Relaxed surfaces of MnWO4 (P2/c)

Miller indices refer to the conventional cell with roughly a = 4.8 Å, b = 5.8 Å, c = 5.0 Å, beta = 91.1°. A slab's termination, or an adsorbate's site, needn't be the most stable one. Unless it was free, the lattice is the bulk crystal's, which may come from another functional.

A (010) slab with H added as an adsorbate (HMn8O32W8, net moment 1 μB), relaxed in r2SCAN+U with the first 16 atoms held:
49
Lattice="4.9997 0 0 0.1858 9.6459 0 0 0 24.8255" pbc="T T F"
O 4.638 1.276 6.117
O 2.941 3.556 6.117
O 4.73 6.099 6.117
O 3.033 8.378 6.117
Mn 1.243 0.004 6.602
Mn 1.336 4.827 6.602
W 3.79 2.416 7.187
W 3.882 7.239 7.188
O 2.269 1.373 7.694
O 0.311 3.458 7.694
O 2.361 6.196 7.694
O 0.403 8.281 7.694
O 4.751 1.4 8.865
O 2.828 3.431 8.865
O 4.844 6.223 8.866
O 2.921 8.254 8.865
W 1.292 2.412 9.332
W 1.383 7.241 9.333
Mn 3.748 0.004 10.12
Mn 3.837 4.838 10.075
O 2.001 1.205 10.449
O 0.577 3.616 10.449
O 2.087 6.026 10.441
O 0.674 8.448 10.45
O 3.085 3.632 11.823
O 4.589 6.019 11.876
O 3.166 8.43 11.875
O 4.495 1.161 11.973
Mn 1.313 4.807 12.224
Mn 1.437 9.637 12.246
W 3.773 2.472 12.979
W 3.876 7.226 12.994
O 2.322 6.2 13.429
O 2.253 1.415 13.458
O 0.367 3.323 13.459
O 0.397 8.25 13.485
O 2.941 3.471 14.613
O 4.864 6.136 14.604
O 2.889 8.221 14.625
O 4.574 1.408 14.971
W 1.385 7.135 15.129
W 1.422 2.365 15.158
H 4.077 2.023 15.545
Mn 3.911 4.779 15.835
Mn 3.892 9.403 15.897
O 2.216 1.178 16.231
O 0.424 3.556 16.181
O 2.273 6.035 16.194
O 0.545 8.247 16.25

A (010) slab with H added as an adsorbate (HMn8O32W8, net moment 1 μB), relaxed in r2SCAN+U with the first 16 atoms held:
49
Lattice="4.9997 0 0 0.1858 9.6459 0 0 0 24.8255" pbc="T T F"
O 4.638 1.276 6.117
O 2.941 3.556 6.117
O 4.73 6.099 6.117
O 3.033 8.378 6.117
Mn 1.243 0.004 6.602
Mn 1.336 4.827 6.602
W 3.79 2.416 7.187
W 3.882 7.239 7.188
O 2.269 1.373 7.694
O 0.311 3.458 7.694
O 2.361 6.196 7.694
O 0.403 8.281 7.694
O 4.751 1.4 8.865
O 2.828 3.431 8.865
O 4.844 6.223 8.866
O 2.921 8.254 8.865
W 1.29 2.415 9.331
W 1.383 7.239 9.331
Mn 3.743 0.013 10.098
Mn 3.84 4.82 10.103
O 1.994 1.203 10.443
O 0.588 3.627 10.447
O 2.096 6.032 10.448
O 0.669 8.445 10.448
O 4.483 1.203 11.871
O 3.102 3.644 11.892
O 4.599 6.024 11.902
O 3.163 8.435 11.882
Mn 1.218 0.012 12.223
Mn 1.354 4.824 12.21
W 3.755 2.394 13.015
W 3.883 7.243 12.997
O 2.226 1.399 13.435
O 0.363 3.437 13.464
O 2.347 6.209 13.488
O 0.424 8.241 13.466
O 4.749 1.336 14.562
O 2.927 8.262 14.626
O 2.955 3.383 14.671
O 4.872 6.207 14.684
W 1.2 2.531 15.064
W 1.405 7.218 15.141
Mn 3.819 4.823 15.749
Mn 3.998 9.635 15.654
O 2.133 1.122 16.243
O 0.456 3.608 16.245
O 2.244 6.104 16.24
O 0.639 8.445 16.214
H 1.5 0.425 16.489
